Relaxed structures from a DFT study of interstitial Cu at the 30° Shockley partial in Si (Fd-3m)

They can include metastable forms and reference structures, such as a clean host or a free molecule. Learned potentials proposed many of the starting structures, and made any amorphous part.

The defect in the dipole's cell (CuSi576, charge +3), relaxed in r2SCAN:
577
Lattice="20.5541 -18.8822 0.9265 19.5229 18.8822 -0.7957 0 0 15.3992" pbc="T T T"
Si 11.992 9.025 -0.315
Si 27.564 9.831 -0.265
Si 25.379 6.673 -0.173
Si 25.36 9.024 -0.184
Si 14.231 9.804 -0.2
Si 14.258 12.172 -0.177
Si 16.549 3.53 -0.082
Si 23.225 3.531 -0.068
Si 16.497 5.887 -0.149
Si 23.169 5.885 -0.124
Si 18.723 6.665 -0.122
Si 18.704 9.023 -0.138
Si 20.927 9.805 -0.135
Si 20.937 12.163 -0.105
Si 16.499 12.947 -0.115
Si 23.155 12.95 -0.135
Si 23.193 15.307 -0.064
Si 21.017 2.74 -0.044
Si 16.56 15.307 -0.035
Si 18.799 16.103 -0.017
Si 12.376 -0.409 0.143
Si 18.913 -0.398 0.085
Si 14.55 0.39 0.071
Si 21.119 0.385 0.065
Si 12.421 -2.776 0.268
Si 25.761 -2.76 0.259
Si 28.089 -6.668 0.409
Si 10.287 -6.031 0.437
Si 10.281 -3.723 0.437
Si 30.326 -5.853 0.513
Si 30.341 -3.464 0.472
Si 8.046 -6.719 0.554
Si 5.875 -2.769 0.668
Si 32.606 -2.726 0.837
Si 5.953 -0.389 0.846
Si 3.786 0.412 0.943
Si 39.552 -0.411 1.072
Si 37.36 0.394 1.129
Si 4.066 2.765 1.17
Si 6.333 3.53 1.245
Si 32.821 -0.384 1.285
Si 6.379 5.894 1.325
Si 33.122 3.61 1.442
Si 33.137 5.949 1.491
Si 8.627 6.645 1.523
Si 28.694 6.735 1.625
Si 28.687 9.073 1.635
Si 10.877 9.833 1.585
Si 9.184 -0.621 1.715
Si 10.949 2.695 1.683
Si 30.913 2.88 1.669
Si 13.135 5.878 1.683
Si 26.503 5.898 1.739
Si 15.355 9.027 1.739
Si 24.25 9.801 1.75
Si 13.173 3.516 1.765
Si 26.545 3.543 1.816
Si 19.84 5.881 1.812
Si 15.365 6.665 1.761
Si 22.057 6.663 1.802
Si 22.035 9.018 1.787
Si 17.587 9.806 1.784
Si 17.605 12.167 1.814
Si 24.252 12.151 1.774
Si 19.833 12.951 1.827
Si 24.477 0.389 1.948
Si 17.677 2.744 1.865
Si 24.346 2.743 1.856
Si 19.896 3.524 1.871
Si 19.887 15.309 1.905
Si 22.11 16.107 1.881
Si 15.594 -0.399 2.045
Si 22.27 -0.405 1.979
Si 28.826 -0.404 1.975
Si 11.244 0.37 2.04
Si 17.801 0.39 2.007
Si 17.97 -16.119 2.109
Si 20.192 -15.322 2.085
Si 20.178 -3.537 2.117
Si 15.726 -2.753 2.132
Si 22.397 -2.758 2.124
Si 20.244 -12.963 2.162
Si 15.827 -12.158 2.213
Si 22.473 -12.181 2.175
Si 15.825 -9.807 2.238
Si 22.49 -9.82 2.205
Si 18.042 -9.028 2.201
Si 18.017 -6.673 2.186
Si 24.709 -6.682 2.228
Si 13.572 -5.902 2.247
Si 20.236 -5.894 2.176
Si 13.525 -3.549 2.195
Si 26.901 -3.537 2.229
Si 24.722 -9.045 2.251
Si 26.941 -5.9 2.307
Si 9.168 -2.879 2.328
Si 29.128 -2.727 2.321
Si 30.887 0.606 2.255
Si 29.202 -9.856 2.407
Si 11.39 -9.059 2.354
Si 11.375 -6.721 2.374
Si 31.453 -6.669 2.471
Si 6.939 -5.952 2.498
Si 6.959 -3.613 2.545
Si 33.7 -5.913 2.665
Si 33.748 -3.549 2.747
Si 7.255 0.369 2.697
Si 36.013 -2.779 2.821
Si 2.716 -0.406 2.86
Si 0.523 0.398 2.917
Si 36.289 -0.425 3.044
Si 34.124 0.382 3.137
Si 7.478 2.708 3.154
Si 34.201 2.761 3.321
Si 32.031 6.72 3.433
Si 9.748 3.434 3.54
Si 9.753 5.824 3.481
Si 29.792 6.028 3.549
Si 11.993 9.025 3.537
Si 29.786 3.719 3.558
Si 11.988 6.646 3.582
Si 27.579 9.819 3.588
Si 14.316 2.736 3.731
Si 27.653 2.762 3.733
Si 16.492 5.883 3.702
Si 23.18 5.883 3.724
Si 18.718 6.663 3.729
Si 25.391 6.675 3.674
Si 18.703 9.022 3.711
Si 25.366 9.027 3.664
Si 14.23 9.809 3.653
Si 20.927 9.806 3.714
Si 14.252 12.178 3.679
Si 20.943 12.165 3.742
Si 16.493 12.95 3.741
Si 23.164 12.951 3.713
Si 21.024 2.741 3.804
Si 16.542 3.524 3.77
Si 23.233 3.527 3.781
Si 16.548 15.31 3.824
Si 23.215 15.311 3.781
Si 18.785 16.104 3.84
Si 18.954 -0.397 3.921
Si 25.521 -0.407 3.92
Si 21.161 0.386 3.903
Si 27.691 0.395 3.86
Si 21.279 -16.117 4.007
Si 23.519 -15.323 4.026
Si 19.058 -2.752 4.032
Si 12.224 -0.426 4.049
Si 14.438 0.386 3.952
Si 16.885 -15.316 4.052
Si 16.921 -12.958 4.122
Si 23.579 -12.963 4.104
Si 19.14 -12.174 4.094
Si 19.149 -9.815 4.123
Si 21.373 -9.037 4.126
Si 21.352 -6.678 4.11
Si 16.905 -5.893 4.111
Si 23.578 -5.903 4.138
Si 16.848 -3.539 4.057
Si 23.524 -3.546 4.071
Si 12.414 -2.772 4.126
Si 25.745 -2.754 4.114
Si 25.82 -12.189 4.167
Si 25.846 -9.822 4.189
Si 14.716 -9.028 4.171
Si 14.693 -6.677 4.161
Si 12.51 -9.83 4.25
Si 28.086 -9.045 4.305
Si 28.094 -6.666 4.258
Si 10.244 -5.91 4.294
Si 10.222 -3.55 4.3
Si 30.349 -3.466 4.304
Si 8.043 -6.718 4.407
Si 30.332 -5.852 4.358
Si 5.917 -2.788 4.51
Si 6.132 -0.427 4.634
Si 32.63 -2.742 4.665
Si 3.923 0.393 4.747
Si 30.933 0.61 4.728
Si 32.983 -0.411 5.029
Si 39.491 -0.411 4.961
Si 37.295 0.394 5.03
Si 4.086 2.756 5.009
Si 6.347 3.52 5.079
Si 6.387 5.888 5.165
Si 33.137 3.614 5.263
Si 33.144 5.952 5.333
Si 30.939 2.862 5.38
Si 8.632 6.644 5.368
Si 10.875 9.836 5.435
Si 10.921 2.682 5.548
Si 13.125 5.867 5.536
Si 28.695 6.726 5.508
Si 28.687 9.063 5.506
Si 13.157 3.5 5.619
Si 26.499 5.901 5.597
Si 15.359 6.657 5.611
Si 22.059 6.662 5.647
Si 15.354 9.021 5.587
Si 22.035 9.017 5.635
Si 17.586 9.801 5.633
Si 24.25 9.797 5.598
Si 24.248 12.148 5.628
Si 28.99 -0.367 5.703
Si 17.682 2.745 5.711
Si 24.342 2.742 5.715
Si 19.899 3.525 5.718
Si 26.538 3.548 5.65
Si 19.842 5.881 5.659
Si 17.609 12.162 5.66
Si 19.837 12.949 5.673
Si 19.895 15.308 5.747
Si 22.12 16.108 5.721
Si 15.63 -0.4 5.849
Si 17.828 0.391 5.828
Si 24.44 0.388 5.837
Si 20.182 -15.321 5.941
Si 22.244 -0.405 5.859
Si 17.955 -16.119 5.965
Si 20.239 -12.962 6.014
Si 22.469 -12.176 6.028
Si 18.015 -6.672 6.04
Si 20.233 -5.894 6.029
Si 13.532 -3.554 6.043
Si 20.175 -3.538 5.97
Si 15.731 -2.754 5.973
Si 22.392 -2.759 5.977
Si 11.089 0.351 5.989
Si 15.83 -12.154 6.058
Si 15.826 -9.805 6.088
Si 22.49 -9.815 6.055
Si 18.042 -9.027 6.052
Si 24.724 -9.038 6.102
Si 24.717 -6.674 6.077
Si 13.577 -5.907 6.089
Si 26.919 -3.518 6.071
Si 29.155 -2.699 6.146
Si 11.389 -9.064 6.178
Si 11.378 -6.727 6.174
Si 26.952 -5.886 6.153
Si 29.203 -9.856 6.255
Si 31.447 -6.664 6.323
Si 9.142 -2.869 6.305
Si 6.933 -5.954 6.353
Si 6.941 -3.617 6.425
Si 33.69 -5.904 6.524
Si 33.731 -3.535 6.611
Si 7.089 0.399 6.648
Si 35.992 -2.769 6.68
Si 2.779 -0.406 6.657
Si 0.583 0.398 6.727
Si 36.15 -0.406 6.94
Si 9.14 -0.618 6.959
Si 33.942 0.42 7.045
Si 7.449 2.726 7.024
Si 34.161 2.78 7.175
Si 9.746 5.829 7.335
Si 32.033 6.72 7.277
Si 9.732 3.442 7.396
Si 29.847 3.552 7.378
Si 29.832 5.912 7.387
Si 11.984 6.646 7.433
Si 11.992 9.024 7.384
Si 27.565 9.829 7.434
Si 25.38 6.672 7.525
Si 25.361 9.023 7.515
Si 14.231 9.805 7.5
Si 14.258 12.173 7.522
Si 27.845 0.417 7.635
Si 14.329 2.736 7.577
Si 27.661 2.763 7.564
Si 16.549 3.53 7.617
Si 23.225 3.529 7.63
Si 16.497 5.887 7.55
Si 23.171 5.883 7.575
Si 18.723 6.664 7.578
Si 18.704 9.023 7.562
Si 20.927 9.804 7.564
Si 20.937 12.163 7.594
Si 16.498 12.948 7.584
Si 23.155 12.949 7.565
Si 23.193 15.307 7.636
Si 25.634 -0.402 7.732
Si 21.016 2.739 7.656
Si 16.559 15.308 7.663
Si 18.799 16.104 7.683
Si 21.292 -16.117 7.848
Si 12.376 -0.409 7.842
Si 18.913 -0.399 7.785
Si 14.55 0.389 7.77
Si 21.119 0.384 7.764
Si 16.863 -15.319 7.906
Si 23.53 -15.325 7.865
Si 23.585 -12.964 7.948
Si 19.135 -12.176 7.945
Si 16.84 -3.537 7.909
Si 23.532 -3.539 7.918
Si 19.05 -2.753 7.883
Si 16.913 -12.96 7.972
Si 25.827 -12.195 8.011
Si 19.149 -9.817 7.973
Si 25.848 -9.826 8.036
Si 14.71 -9.032 8.022
Si 21.373 -9.036 7.977
Si 14.683 -6.681 8.014
Si 21.357 -6.676 7.959
Si 16.895 -5.892 7.963
Si 23.584 -5.898 7.986
Si 12.421 -2.776 7.968
Si 25.759 -2.752 7.957
Si 12.495 -9.816 8.099
Si 28.09 -6.665 8.107
Si 10.287 -6.031 8.136
Si 10.281 -3.723 8.136
Si 28.086 -9.045 8.153
Si 30.325 -5.843 8.209
Si 30.331 -3.452 8.152
Si 8.046 -6.721 8.254
Si 5.875 -2.768 8.368
Si 32.599 -2.722 8.535
Si 5.953 -0.389 8.545
Si 3.786 0.412 8.643
Si 39.55 -0.411 8.771
Si 37.357 0.395 8.826
Si 4.066 2.765 8.869
Si 6.333 3.531 8.944
Si 32.821 -0.38 8.985
Si 6.379 5.895 9.024
Si 33.121 3.612 9.14
Si 33.138 5.95 9.184
Si 8.627 6.646 9.223
Si 30.91 2.883 9.346
Si 28.699 6.724 9.305
Si 28.687 9.063 9.331
Si 10.876 9.834 9.282
Si 9.185 -0.621 9.415
Si 10.949 2.695 9.382
Si 13.135 5.878 9.383
Si 26.505 5.899 9.439
Si 15.355 9.027 9.438
Si 24.25 9.8 9.448
Si 13.173 3.516 9.465
Si 26.546 3.544 9.49
Si 19.84 5.881 9.511
Si 15.365 6.665 9.46
Si 22.057 6.663 9.5
Si 22.035 9.018 9.486
Si 17.587 9.806 9.483
Si 17.605 12.167 9.513
Si 24.252 12.151 9.473
Si 19.833 12.951 9.526
Si 28.827 -0.391 9.64
Si 24.479 0.388 9.637
Si 17.677 2.743 9.565
Si 24.348 2.743 9.555
Si 19.896 3.524 9.57
Si 19.887 15.309 9.604
Si 22.11 16.107 9.581
Si 15.593 -0.399 9.744
Si 22.272 -0.404 9.679
Si 11.245 0.37 9.74
Si 17.8 0.389 9.706
Si 17.969 -16.119 9.803
Si 20.192 -15.322 9.784
Si 20.179 -3.537 9.817
Si 15.725 -2.754 9.832
Si 22.398 -2.757 9.822
Si 20.244 -12.963 9.86
Si 15.827 -12.157 9.911
Si 22.473 -12.181 9.875
Si 15.825 -9.807 9.936
Si 22.49 -9.82 9.904
Si 18.042 -9.027 9.9
Si 24.722 -9.044 9.95
Si 18.018 -6.672 9.885
Si 24.711 -6.681 9.927
Si 13.571 -5.904 9.946
Si 20.236 -5.893 9.875
Si 13.525 -3.55 9.895
Si 26.903 -3.535 9.921
Si 30.879 0.621 9.93
Si 26.942 -5.897 10.005
Si 9.168 -2.879 10.027
Si 29.127 -2.716 10.009
Si 29.202 -9.855 10.106
Si 11.389 -9.062 10.051
Si 11.374 -6.723 10.073
Si 31.452 -6.667 10.165
Si 6.939 -5.952 10.195
Si 6.959 -3.613 10.244
Si 33.699 -5.912 10.364
Si 33.745 -3.547 10.443
Si 7.255 0.37 10.396
Si 36.011 -2.779 10.52
Si 2.716 -0.406 10.559
Si 0.523 0.398 10.616
Si 36.289 -0.426 10.744
Si 34.124 0.382 10.836
Si 7.478 2.708 10.854
Si 34.21 2.761 11.01
Si 32.033 6.719 11.127
Si 9.748 3.434 11.239
Si 29.777 3.726 11.228
Si 9.753 5.824 11.181
Si 29.79 6.035 11.239
Si 11.992 9.026 11.235
Si 11.987 6.646 11.281
Si 27.578 9.82 11.28
Si 14.315 2.736 11.43
Si 27.648 2.771 11.421
Si 16.492 5.883 11.401
Si 23.179 5.884 11.422
Si 18.718 6.663 11.428
Si 25.39 6.676 11.37
Si 18.703 9.022 11.411
Si 25.366 9.028 11.364
Si 14.23 9.808 11.352
Si 20.927 9.806 11.413
Si 14.252 12.178 11.377
Si 20.943 12.165 11.441
Si 16.493 12.949 11.44
Si 23.164 12.951 11.412
Si 27.687 0.406 11.524
Si 21.025 2.741 11.504
Si 16.542 3.524 11.47
Si 23.234 3.529 11.476
Si 16.548 15.309 11.523
Si 23.216 15.311 11.48
Si 18.786 16.103 11.539
Si 18.953 -0.397 11.621
Si 25.52 -0.408 11.611
Si 21.158 0.386 11.599
Si 21.278 -16.117 11.705
Si 16.891 -15.315 11.75
Si 23.518 -15.323 11.725
Si 19.058 -2.752 11.731
Si 12.224 -0.426 11.749
Si 14.438 0.386 11.652
Si 16.924 -12.957 11.819
Si 23.579 -12.963 11.804
Si 19.142 -12.173 11.793
Si 19.149 -9.815 11.822
Si 21.373 -9.036 11.825
Si 21.353 -6.678 11.809
Si 16.905 -5.893 11.811
Si 23.579 -5.903 11.837
Si 16.848 -3.539 11.756
Si 23.525 -3.546 11.77
Si 12.414 -2.772 11.825
Si 25.747 -2.756 11.808
Si 25.82 -12.189 11.866
Si 12.51 -9.83 11.948
Si 25.846 -9.822 11.888
Si 14.716 -9.028 11.87
Si 14.693 -6.677 11.86
Si 28.086 -9.046 12.004
Si 28.094 -6.667 11.955
Si 10.244 -5.91 11.992
Si 10.222 -3.55 12
Si 30.35 -3.468 11.992
Si 8.043 -6.717 12.105
Si 30.334 -5.855 12.053
Si 5.917 -2.788 12.209
Si 6.132 -0.427 12.333
Si 32.63 -2.743 12.366
Si 3.923 0.393 12.446
Si 30.951 0.602 12.396
Si 32.997 -0.412 12.737
Si 39.492 -0.411 12.66
Si 37.296 0.393 12.729
Si 4.086 2.756 12.709
Si 6.347 3.52 12.778
Si 6.387 5.888 12.865
Si 30.969 2.922 13.043
Si 33.179 3.617 12.97
Si 33.15 5.957 13.027
Si 8.632 6.644 13.068
Si 10.876 9.835 13.134
Si 10.921 2.682 13.247
Si 13.125 5.868 13.236
Si 28.684 6.741 13.188
Si 28.685 9.076 13.202
Si 28.963 -0.451 13.349
Si 13.157 3.501 13.319
Si 26.54 3.549 13.344
Si 26.494 5.903 13.297
Si 15.359 6.657 13.311
Si 22.059 6.663 13.346
Si 15.354 9.021 13.286
Si 22.034 9.018 13.335
Si 17.586 9.801 13.332
Si 24.25 9.798 13.298
Si 24.248 12.148 13.328
Si 17.682 2.745 13.411
Si 24.341 2.748 13.413
Si 19.899 3.526 13.417
Si 19.842 5.882 13.358
Si 17.609 12.162 13.36
Si 19.837 12.949 13.373
Si 19.895 15.308 13.447
Si 22.121 16.108 13.421
Si 15.63 -0.399 13.549
Si 17.828 0.391 13.527
Si 24.433 0.393 13.521
Si 20.183 -15.321 13.641
Si 22.239 -0.406 13.556
Si 17.958 -16.12 13.664
Si 20.24 -12.962 13.714
Si 22.469 -12.177 13.728
Si 18.016 -6.671 13.739
Si 20.234 -5.894 13.728
Si 13.532 -3.553 13.743
Si 20.175 -3.538 13.669
Si 15.731 -2.754 13.673
Si 22.392 -2.759 13.675
Si 11.089 0.351 13.688
Si 15.837 -12.151 13.757
Si 15.827 -9.802 13.787
Si 22.49 -9.816 13.755
Si 18.044 -9.026 13.751
Si 24.723 -9.04 13.801
Si 24.715 -6.676 13.776
Si 13.577 -5.906 13.788
Si 26.913 -3.528 13.768
Si 11.39 -9.062 13.876
Si 11.378 -6.725 13.873
Si 26.951 -5.895 13.852
Si 29.164 -2.752 13.862
Si 29.203 -9.857 13.955
Si 31.448 -6.665 14.022
Si 9.142 -2.869 14.004
Si 6.933 -5.954 14.051
Si 6.941 -3.617 14.124
Si 33.692 -5.907 14.223
Si 33.733 -3.539 14.31
Si 7.089 0.399 14.348
Si 35.994 -2.771 14.38
Si 2.78 -0.405 14.357
Si 0.583 0.398 14.427
Cu 29.837 1.397 14.489
Si 36.157 -0.408 14.641
Si 9.14 -0.618 14.659
Si 7.449 2.726 14.724
Si 33.949 0.415 14.752
Si 34.172 2.773 14.887
Si 9.745 5.829 15.035
Si 32.055 6.734 14.977
Si 9.732 3.442 15.096
Si 29.841 3.656 15.129
Si 29.833 6 15.081
Si 11.983 6.646 15.132
Si 14.329 2.736 15.276
Si 27.65 2.776 15.272
Si 25.595 -0.412 15.421
Si 27.816 0.384 15.378
Si 21.292 -16.117 15.548
Si 16.871 -15.319 15.608
Si 23.53 -15.325 15.565
Si 23.585 -12.965 15.648
Si 19.136 -12.176 15.646
Si 16.841 -3.535 15.608
Si 23.53 -3.539 15.617
Si 19.05 -2.752 15.583
Si 16.914 -12.96 15.673
Si 25.826 -12.196 15.711
Si 19.149 -9.816 15.673
Si 25.847 -9.827 15.736
Si 14.715 -9.026 15.721
Si 21.374 -9.036 15.677
Si 14.685 -6.676 15.713
Si 21.357 -6.676 15.659
Si 16.897 -5.89 15.663
Si 23.585 -5.899 15.686
Si 12.5 -9.803 15.799
Si 28.086 -9.048 15.854
